Relaxed structures from a DFT study of these cases:
- solid Ti(C5H5)2(OMe)Cl; molecular crystal, 8 formula units per primitive cell
- gaseous Ti(C5H5)2(OMe)Cl; 8 formula units per primitive cell

They can include metastable forms, forms that only their symmetry keeps from distorting, and reference structures, such as a clean host or a free molecule. Many lattices were held, and may come from another functional.

The crystal (TiC11H13OCl), relaxed in rev-vdW-DF2 with the lattice free:
{"group": "Pbca", "cell": {"a": 11.367, "b": 14.649, "c": 12.439}, "sites": [["C", "8c", 0.0159, 0.5889, 0.2282], ["C", "8c", 0.0494, 0.0282, 0.2046], ["C", "8c", 0.0609, 0.1252, 0.3498], ["C", "8c", 0.0871, 0.1578, 0.6729], ["C", "8c", 0.1069, 0.1811, 0.7818], ["C", "8c", 0.1664, 0.0269, 0.2423], ["C", "8c", 0.1754, 0.0891, 0.3295], ["C", "8c", 0.193, 0.1739, 0.615], ["C", "8c", 0.2216, 0.7064, 0.6885], ["C", "8c", 0.2253, 0.2121, 0.7914], ["C", "8c", 0.2419, 0.5601, 0.0139], ["Cl", "8c", 0.035, 0.6856, 0.4481], ["H", "8c", 0.0044, 0.1337, 0.6391], ["H", "8c", 0.0153, 0.5087, 0.6353], ["H", "8c", 0.037, 0.1738, 0.4125], ["H", "8c", 0.0446, 0.1757, 0.8478], ["H", "8c", 0.1084, 0.6063, 0.2363], ["H", "8c", 0.1332, 0.7282, 0.6676], ["H", "8c", 0.1639, 0.525, 0.0477], ["H", "8c", 0.1835, 0.0114, 0.0129], ["H", "8c", 0.2059, 0.1667, 0.529], ["H", "8c", 0.2214, 0.5793, 0.9301], ["H", "8c", 0.2314, 0.7343, 0.865], ["H", "8c", 0.2385, 0.5124, 0.708], ["H", "8c", 0.2446, 0.6039, 0.3746], ["O", "8c", 0.2331, 0.1397, 0.0728], ["Ti", "8c", 0.1282, 0.1789, 0.1768]]}

A free molecule (11 C, 1 Cl, 13 H, 1 O and 1 Ti atoms), relaxed in rev-vdW-DF2:
27
pbc="F F F"
H 2.505 1.727 1.17
H 1.618 2.289 2.622
H 2.164 0.578 2.498
H 1.847 1.964 -0.922
H -0.33 1.44 -2.393
H 3.018 -0.387 -0.287
H -0.49 -1.247 -2.726
H 1.569 -2.36 -1.398
H -2.409 0.439 -1.685
H -2.134 -2.165 -1.007
H -2.167 1.91 0.564
H -1.806 -2.289 1.66
H -1.811 0.217 2.627
Cl 0.975 -1.941 1.458
O 0.518 1.09 1.369
C 1.758 1.438 1.933
C 1.528 0.976 -1.244
C 0.358 0.699 -1.995
C 2.142 -0.25 -0.915
C 0.284 -0.714 -2.179
C 1.371 -1.297 -1.5
C -2.255 0.052 -0.681
C -2.124 -1.317 -0.326
C -2.159 0.824 0.504
C -1.966 -1.384 1.082
C -1.987 -0.067 1.593
Ti -0.016 -0.228 0.177

A free molecule (11 C, 1 Cl, 13 H, 1 O and 1 Ti atoms), relaxed in rev-vdW-DF2:
27
pbc="F F F"
H 2.192 -1.926 -2.492
H 1.969 -2.496 -0.81
H 0.627 -2.653 -1.991
H 1.143 1.689 -2.338
H 1.58 2.421 0.214
H -1.494 1.331 -2.669
H -0.82 2.571 1.454
H -2.714 1.841 -0.321
H 1.169 0.955 2.36
H -1.511 0.608 2.607
H 2.18 -1.242 1.191
H -2.126 -1.792 1.579
H 0.134 -2.946 0.708
Cl -2.069 -1.16 -1.172
O 0.988 -0.728 -1.339
C 1.465 -2.008 -1.666
C 0.376 1.883 -1.594
C 0.61 2.221 -0.237
C -1.005 1.68 -1.765
C -0.655 2.299 0.416
C -1.649 1.938 -0.517
C 0.603 0.081 2.05
C -0.807 -0.101 2.182
C 1.138 -1.089 1.459
C -1.128 -1.373 1.664
C 0.067 -1.981 1.203
Ti -0.263 -0.021 -0.175

A free molecule (11 C, 1 Cl, 13 H, 1 O and 1 Ti atoms), relaxed in rev-vdW-DF2:
27
pbc="F F F"
H 2.012 -0.047 -2.587
H 2.919 -1.477 -2.004
H 1.254 -1.672 -2.653
H -0.292 0.584 -2.959
H 1.457 1.918 -1.381
H -2.659 0.519 -1.7
H 0.154 2.669 0.846
H -2.41 1.804 0.642
H 1.411 0.973 2.339
H -1.282 1.06 2.586
H 2.096 -1.541 1.673
H -2.245 -1.386 1.985
H -0.149 -2.993 1.449
Cl -1.479 -1.948 -1.013
O 1.405 -0.862 -0.761
C 1.917 -1.016 -2.059
C -0.512 1.05 -2.003
C 0.402 1.749 -1.175
C -1.764 1.015 -1.338
C -0.275 2.122 0.01
C -1.624 1.669 -0.096
C 0.726 0.141 2.194
C -0.694 0.185 2.324
C 1.09 -1.195 1.892
C -1.198 -1.098 2.031
C -0.087 -1.954 1.76
Ti -0.173 -0.267 -0.002
